Relaxed structures from a DFT study of the Cu vacancy on fcc Cu(110)

They can include metastable forms and reference structures, such as a clean host or a free molecule. Learned potentials proposed many of the starting structures, and made any amorphous part.

A slab (Cu83), relaxed in r2SCAN with the first 36 atoms held:
83
Lattice="7.5851 -7.1513 0 7.5851 7.1513 0 0 0 23" pbc="T T F"
Cu 5.057 -3.576 6.5
Cu 7.585 -3.576 6.5
Cu 10.114 -3.576 6.5
Cu 0 0 6.5
Cu 2.528 0 6.5
Cu 5.057 0 6.5
Cu 7.585 0 6.5
Cu 10.114 0 6.5
Cu 12.642 0 6.5
Cu 5.057 3.576 6.5
Cu 7.585 3.576 6.5
Cu 10.114 3.576 6.5
Cu 6.321 -5.364 7.764
Cu 8.849 -5.364 7.764
Cu 3.793 -1.788 7.764
Cu 6.321 -1.788 7.764
Cu 8.849 -1.788 7.764
Cu 11.378 -1.788 7.764
Cu 3.793 1.788 7.764
Cu 6.321 1.788 7.764
Cu 8.849 1.788 7.764
Cu 11.378 1.788 7.764
Cu 6.321 5.363 7.764
Cu 8.849 5.364 7.764
Cu 5.057 -3.576 9.028
Cu 7.585 -3.576 9.028
Cu 10.114 -3.576 9.028
Cu 0 0 9.028
Cu 2.528 0 9.028
Cu 5.057 0 9.028
Cu 7.585 0 9.028
Cu 10.114 0 9.028
Cu 12.642 0 9.028
Cu 5.057 3.576 9.028
Cu 7.585 3.576 9.028
Cu 10.114 3.576 9.028
Cu 6.325 -5.373 10.294
Cu 8.845 -5.373 10.295
Cu 3.791 -1.785 10.291
Cu 6.322 -1.79 10.294
Cu 8.848 -1.79 10.293
Cu 11.38 -1.785 10.291
Cu 3.791 1.785 10.291
Cu 6.322 1.79 10.294
Cu 8.848 1.791 10.294
Cu 11.379 1.786 10.291
Cu 6.325 5.372 10.295
Cu 8.845 5.373 10.295
Cu 5.055 -3.575 11.538
Cu 7.585 -3.585 11.543
Cu 10.115 -3.575 11.538
Cu 2.515 0 11.549
Cu 5.056 0 11.538
Cu 7.585 0 11.54
Cu 10.115 0 11.537
Cu 12.655 0 11.549
Cu 5.056 3.576 11.539
Cu 7.585 3.585 11.544
Cu 10.115 3.576 11.539
Cu 0 0 11.622
Cu 6.327 -5.381 12.846
Cu 8.843 -5.381 12.846
Cu 6.32 -1.788 12.849
Cu 8.85 -1.789 12.849
Cu 6.321 1.79 12.85
Cu 8.85 1.79 12.85
Cu 6.327 5.382 12.846
Cu 8.843 5.382 12.847
Cu 3.794 -1.791 12.851
Cu 11.376 -1.792 12.851
Cu 3.794 1.793 12.851
Cu 11.376 1.793 12.851
Cu 5.064 -3.588 13.983
Cu 7.585 -3.577 13.979
Cu 10.106 -3.588 13.984
Cu 2.572 0.001 13.97
Cu 5.07 0.001 13.989
Cu 7.585 0.001 13.988
Cu 10.1 0 13.989
Cu 12.597 0 13.969
Cu 5.064 3.589 13.984
Cu 7.585 3.579 13.979
Cu 10.106 3.59 13.985

A slab (Cu83), relaxed in r2SCAN with the first 36 atoms held:
83
Lattice="7.5851 -7.1513 0 7.5851 7.1513 0 0 0 23" pbc="T T F"
Cu 5.057 -3.576 6.5
Cu 7.585 -3.576 6.5
Cu 10.114 -3.576 6.5
Cu 0 0 6.5
Cu 2.528 0 6.5
Cu 5.057 0 6.5
Cu 7.585 0 6.5
Cu 10.114 0 6.5
Cu 12.642 0 6.5
Cu 5.057 3.576 6.5
Cu 7.585 3.576 6.5
Cu 10.114 3.576 6.5
Cu 6.321 -5.364 7.764
Cu 8.849 -5.364 7.764
Cu 3.793 -1.788 7.764
Cu 6.321 -1.788 7.764
Cu 8.849 -1.788 7.764
Cu 11.378 -1.788 7.764
Cu 3.793 1.788 7.764
Cu 6.321 1.788 7.764
Cu 8.849 1.788 7.764
Cu 11.378 1.788 7.764
Cu 6.321 5.363 7.764
Cu 8.849 5.364 7.764
Cu 5.057 -3.576 9.028
Cu 7.585 -3.576 9.028
Cu 10.114 -3.576 9.028
Cu 0 0 9.028
Cu 2.528 0 9.028
Cu 5.057 0 9.028
Cu 7.585 0 9.028
Cu 10.114 0 9.028
Cu 12.642 0 9.028
Cu 5.057 3.576 9.028
Cu 7.585 3.576 9.028
Cu 10.114 3.576 9.028
Cu 6.32 -5.363 10.284
Cu 8.849 -5.364 10.295
Cu 3.79 -1.786 10.294
Cu 6.323 -1.79 10.294
Cu 8.849 -1.795 10.3
Cu 11.375 -1.79 10.294
Cu 3.794 1.788 10.284
Cu 6.324 1.788 10.295
Cu 8.849 1.788 10.298
Cu 11.375 1.788 10.295
Cu 6.323 5.365 10.294
Cu 8.849 5.37 10.3
Cu 7.594 -7.131 11.538
Cu 5.049 -3.563 11.54
Cu 7.594 -3.596 11.538
Cu 10.104 -3.596 11.538
Cu 2.519 0.021 11.538
Cu 5.064 -0.012 11.54
Cu 7.59 -0.012 11.548
Cu 10.109 -0.012 11.548
Cu 12.634 -0.012 11.54
Cu 5.064 3.588 11.54
Cu 7.59 3.588 11.548
Cu 10.109 3.588 11.548
Cu 6.296 -5.363 12.797
Cu 3.817 1.788 12.797
Cu 6.337 1.788 12.846
Cu 11.362 1.788 12.846
Cu 3.781 -1.764 12.869
Cu 6.332 -1.812 12.869
Cu 8.849 -1.836 12.876
Cu 11.366 -1.812 12.869
Cu 8.849 1.788 12.853
Cu 6.332 5.387 12.869
Cu 8.849 5.412 12.876
Cu 7.608 -7.032 13.945
Cu 7.607 -3.695 13.945
Cu 10.091 -3.695 13.945
Cu 2.506 0.12 13.945
Cu 5.059 -3.594 13.982
Cu 5.054 0.019 13.982
Cu 7.589 -0.007 13.985
Cu 10.109 -0.007 13.985
Cu 12.644 0.019 13.982
Cu 5.054 3.557 13.982
Cu 7.589 3.582 13.985
Cu 10.109 3.582 13.985

A slab (Cu159), relaxed in r2SCAN with the first 96 atoms held:
159
Lattice="10.1135 -7.1513 0 10.1135 7.1513 0 0 0 26" pbc="T T F"
Cu 8.849 -5.364 6.5
Cu 11.378 -5.364 6.5
Cu 3.793 -1.788 6.5
Cu 6.321 -1.788 6.5
Cu 8.849 -1.788 6.5
Cu 11.378 -1.788 6.5
Cu 13.906 -1.788 6.5
Cu 16.434 -1.788 6.5
Cu 3.793 1.788 6.5
Cu 6.321 1.788 6.5
Cu 8.849 1.788 6.5
Cu 11.378 1.788 6.5
Cu 13.906 1.788 6.5
Cu 16.434 1.788 6.5
Cu 8.849 5.364 6.5
Cu 11.378 5.364 6.5
Cu 5.057 -3.576 7.764
Cu 7.585 -3.576 7.764
Cu 10.114 -3.576 7.764
Cu 12.642 -3.576 7.764
Cu 0 0 7.764
Cu 2.528 0 7.764
Cu 5.057 0 7.764
Cu 7.585 0 7.764
Cu 10.114 0 7.764
Cu 12.642 0 7.764
Cu 15.17 0 7.764
Cu 17.699 0 7.764
Cu 5.057 3.576 7.764
Cu 7.585 3.576 7.764
Cu 10.114 3.576 7.764
Cu 12.642 3.576 7.764
Cu 8.849 -5.364 9.028
Cu 11.378 -5.364 9.028
Cu 3.793 -1.788 9.028
Cu 6.321 -1.788 9.028
Cu 8.849 -1.788 9.028
Cu 11.378 -1.788 9.028
Cu 13.906 -1.788 9.028
Cu 16.434 -1.788 9.028
Cu 3.793 1.788 9.028
Cu 6.321 1.788 9.028
Cu 8.849 1.788 9.028
Cu 11.378 1.788 9.028
Cu 13.906 1.788 9.028
Cu 16.434 1.788 9.028
Cu 8.849 5.364 9.028
Cu 11.378 5.364 9.028
Cu 5.057 -3.576 10.293
Cu 7.585 -3.576 10.293
Cu 10.114 -3.576 10.293
Cu 12.642 -3.576 10.293
Cu 0 0 10.293
Cu 2.528 0 10.293
Cu 5.057 0 10.293
Cu 7.585 0 10.293
Cu 10.114 0 10.293
Cu 12.642 0 10.293
Cu 15.17 0 10.293
Cu 17.699 0 10.293
Cu 5.057 3.576 10.293
Cu 7.585 3.576 10.293
Cu 10.114 3.576 10.293
Cu 12.642 3.576 10.293
Cu 8.849 -5.364 11.557
Cu 11.378 -5.364 11.557
Cu 3.793 -1.788 11.557
Cu 6.321 -1.788 11.557
Cu 8.849 -1.788 11.557
Cu 11.378 -1.788 11.557
Cu 13.906 -1.788 11.557
Cu 16.434 -1.788 11.557
Cu 3.793 1.788 11.557
Cu 6.321 1.788 11.557
Cu 8.849 1.788 11.557
Cu 11.378 1.788 11.557
Cu 13.906 1.788 11.557
Cu 16.434 1.788 11.557
Cu 8.849 5.364 11.557
Cu 11.378 5.364 11.557
Cu 5.057 -3.576 12.821
Cu 7.585 -3.576 12.821
Cu 10.114 -3.576 12.821
Cu 12.642 -3.576 12.821
Cu 0 0 12.821
Cu 2.528 0 12.821
Cu 5.057 0 12.821
Cu 7.585 0 12.821
Cu 10.114 0 12.821
Cu 12.642 0 12.821
Cu 15.17 0 12.821
Cu 17.699 0 12.821
Cu 5.057 3.576 12.821
Cu 7.585 3.576 12.821
Cu 10.114 3.576 12.821
Cu 12.642 3.576 12.821
Cu 8.852 -5.372 14.085
Cu 11.373 -5.372 14.085
Cu 3.793 -1.785 14.085
Cu 6.321 -1.788 14.088
Cu 8.85 -1.79 14.09
Cu 11.375 -1.79 14.09
Cu 13.904 -1.787 14.087
Cu 16.433 -1.785 14.086
Cu 3.793 1.786 14.086
Cu 6.322 1.788 14.087
Cu 8.85 1.791 14.091
Cu 11.375 1.79 14.09
Cu 13.904 1.788 14.087
Cu 16.433 1.785 14.085
Cu 8.852 5.373 14.086
Cu 11.374 5.373 14.085
Cu 5.056 -3.575 15.334
Cu 7.584 -3.578 15.33
Cu 10.112 -3.587 15.336
Cu 12.641 -3.577 15.33
Cu 2.518 0 15.339
Cu 5.06 0.001 15.331
Cu 7.585 0 15.335
Cu 10.112 0.001 15.336
Cu 12.639 0.001 15.335
Cu 15.164 0 15.331
Cu 17.708 0 15.339
Cu 5.056 3.576 15.334
Cu 7.584 3.579 15.331
Cu 10.112 3.588 15.336
Cu 12.641 3.579 15.329
Cu -0.001 0 15.402
Cu 8.854 -5.387 16.647
Cu 11.371 -5.387 16.645
Cu 8.854 5.388 16.647
Cu 11.37 5.387 16.646
Cu 3.796 -1.789 16.652
Cu 6.325 -1.792 16.657
Cu 8.847 -1.79 16.657
Cu 11.376 -1.789 16.657
Cu 13.899 -1.793 16.657
Cu 16.428 -1.789 16.653
Cu 3.796 1.791 16.652
Cu 6.325 1.794 16.657
Cu 8.848 1.791 16.657
Cu 11.376 1.791 16.657
Cu 13.899 1.794 16.657
Cu 16.428 1.791 16.651
Cu 5.055 -3.575 17.79
Cu 7.592 -3.593 17.783
Cu 10.112 -3.581 17.775
Cu 12.632 -3.593 17.782
Cu 15.169 -3.575 17.789
Cu 2.581 0.001 17.768
Cu 5.076 0.001 17.789
Cu 7.588 0.001 17.788
Cu 10.112 0.001 17.788
Cu 12.635 0 17.788
Cu 15.148 0.001 17.789
Cu 17.644 0.002 17.769
Cu 7.593 3.594 17.784
Cu 10.112 3.582 17.776
Cu 12.632 3.594 17.782

A slab (Cu159), relaxed in r2SCAN with the first 96 atoms held:
159
Lattice="10.1135 -7.1513 0 10.1135 7.1513 0 0 0 26" pbc="T T F"
Cu 8.849 -5.364 6.5
Cu 11.378 -5.364 6.5
Cu 3.793 -1.788 6.5
Cu 6.321 -1.788 6.5
Cu 8.849 -1.788 6.5
Cu 11.378 -1.788 6.5
Cu 13.906 -1.788 6.5
Cu 16.434 -1.788 6.5
Cu 3.793 1.788 6.5
Cu 6.321 1.788 6.5
Cu 8.849 1.788 6.5
Cu 11.378 1.788 6.5
Cu 13.906 1.788 6.5
Cu 16.434 1.788 6.5
Cu 8.849 5.364 6.5
Cu 11.378 5.364 6.5
Cu 5.057 -3.576 7.764
Cu 7.585 -3.576 7.764
Cu 10.114 -3.576 7.764
Cu 12.642 -3.576 7.764
Cu 0 0 7.764
Cu 2.528 0 7.764
Cu 5.057 0 7.764
Cu 7.585 0 7.764
Cu 10.114 0 7.764
Cu 12.642 0 7.764
Cu 15.17 0 7.764
Cu 17.699 0 7.764
Cu 5.057 3.576 7.764
Cu 7.585 3.576 7.764
Cu 10.114 3.576 7.764
Cu 12.642 3.576 7.764
Cu 8.849 -5.364 9.028
Cu 11.378 -5.364 9.028
Cu 3.793 -1.788 9.028
Cu 6.321 -1.788 9.028
Cu 8.849 -1.788 9.028
Cu 11.378 -1.788 9.028
Cu 13.906 -1.788 9.028
Cu 16.434 -1.788 9.028
Cu 3.793 1.788 9.028
Cu 6.321 1.788 9.028
Cu 8.849 1.788 9.028
Cu 11.378 1.788 9.028
Cu 13.906 1.788 9.028
Cu 16.434 1.788 9.028
Cu 8.849 5.364 9.028
Cu 11.378 5.364 9.028
Cu 5.057 -3.576 10.293
Cu 7.585 -3.576 10.293
Cu 10.114 -3.576 10.293
Cu 12.642 -3.576 10.293
Cu 0 0 10.293
Cu 2.528 0 10.293
Cu 5.057 0 10.293
Cu 7.585 0 10.293
Cu 10.114 0 10.293
Cu 12.642 0 10.293
Cu 15.17 0 10.293
Cu 17.699 0 10.293
Cu 5.057 3.576 10.293
Cu 7.585 3.576 10.293
Cu 10.114 3.576 10.293
Cu 12.642 3.576 10.293
Cu 8.849 -5.364 11.557
Cu 11.378 -5.364 11.557
Cu 3.793 -1.788 11.557
Cu 6.321 -1.788 11.557
Cu 8.849 -1.788 11.557
Cu 11.378 -1.788 11.557
Cu 13.906 -1.788 11.557
Cu 16.434 -1.788 11.557
Cu 3.793 1.788 11.557
Cu 6.321 1.788 11.557
Cu 8.849 1.788 11.557
Cu 11.378 1.788 11.557
Cu 13.906 1.788 11.557
Cu 16.434 1.788 11.557
Cu 8.849 5.364 11.557
Cu 11.378 5.364 11.557
Cu 5.057 -3.576 12.821
Cu 7.585 -3.576 12.821
Cu 10.114 -3.576 12.821
Cu 12.642 -3.576 12.821
Cu 0 0 12.821
Cu 2.528 0 12.821
Cu 5.057 0 12.821
Cu 7.585 0 12.821
Cu 10.114 0 12.821
Cu 12.642 0 12.821
Cu 15.17 0 12.821
Cu 17.699 0 12.821
Cu 5.057 3.576 12.821
Cu 7.585 3.576 12.821
Cu 10.114 3.576 12.821
Cu 12.642 3.576 12.821
Cu 8.848 -5.364 14.072
Cu 11.378 -5.364 14.083
Cu 3.79 -1.786 14.088
Cu 6.321 -1.788 14.085
Cu 8.852 -1.789 14.088
Cu 11.378 -1.795 14.094
Cu 13.904 -1.789 14.088
Cu 16.434 -1.788 14.084
Cu 3.794 1.788 14.072
Cu 6.33 1.788 14.091
Cu 8.854 1.788 14.095
Cu 11.378 1.788 14.096
Cu 13.901 1.788 14.095
Cu 16.425 1.788 14.091
Cu 8.852 5.365 14.088
Cu 11.378 5.37 14.094
Cu 10.121 -7.129 15.325
Cu 5.044 -3.562 15.34
Cu 7.576 -3.569 15.326
Cu 10.121 -3.598 15.325
Cu 12.634 -3.598 15.326
Cu 2.521 0.022 15.326
Cu 5.065 -0.007 15.327
Cu 7.598 -0.013 15.341
Cu 10.12 -0.015 15.344
Cu 12.636 -0.015 15.344
Cu 15.157 -0.013 15.34
Cu 17.69 -0.006 15.326
Cu 5.065 3.582 15.327
Cu 7.598 3.589 15.341
Cu 10.12 3.591 15.344
Cu 12.636 3.591 15.344
Cu 8.807 -5.364 16.585
Cu 3.834 1.788 16.586
Cu 11.378 -1.851 16.685
Cu 6.321 -1.788 16.667
Cu 8.869 -1.83 16.674
Cu 13.887 -1.83 16.674
Cu 16.435 -1.788 16.667
Cu 3.773 -1.746 16.674
Cu 6.352 1.788 16.651
Cu 8.861 1.788 16.663
Cu 11.378 1.788 16.662
Cu 13.895 1.788 16.663
Cu 16.403 1.788 16.65
Cu 8.869 5.406 16.674
Cu 11.378 5.427 16.686
Cu 10.14 -6.999 17.737
Cu 10.14 -3.728 17.737
Cu 12.616 -3.727 17.738
Cu 2.503 0.151 17.738
Cu 5.044 -3.561 17.786
Cu 7.584 -3.607 17.787
Cu 5.058 0.031 17.786
Cu 7.598 -0.015 17.786
Cu 10.121 -0.013 17.783
Cu 12.635 -0.013 17.783
Cu 15.158 -0.014 17.786
Cu 17.698 0.032 17.787
Cu 5.058 3.544 17.786
Cu 7.598 3.59 17.786
Cu 10.121 3.589 17.783
Cu 12.635 3.589 17.783
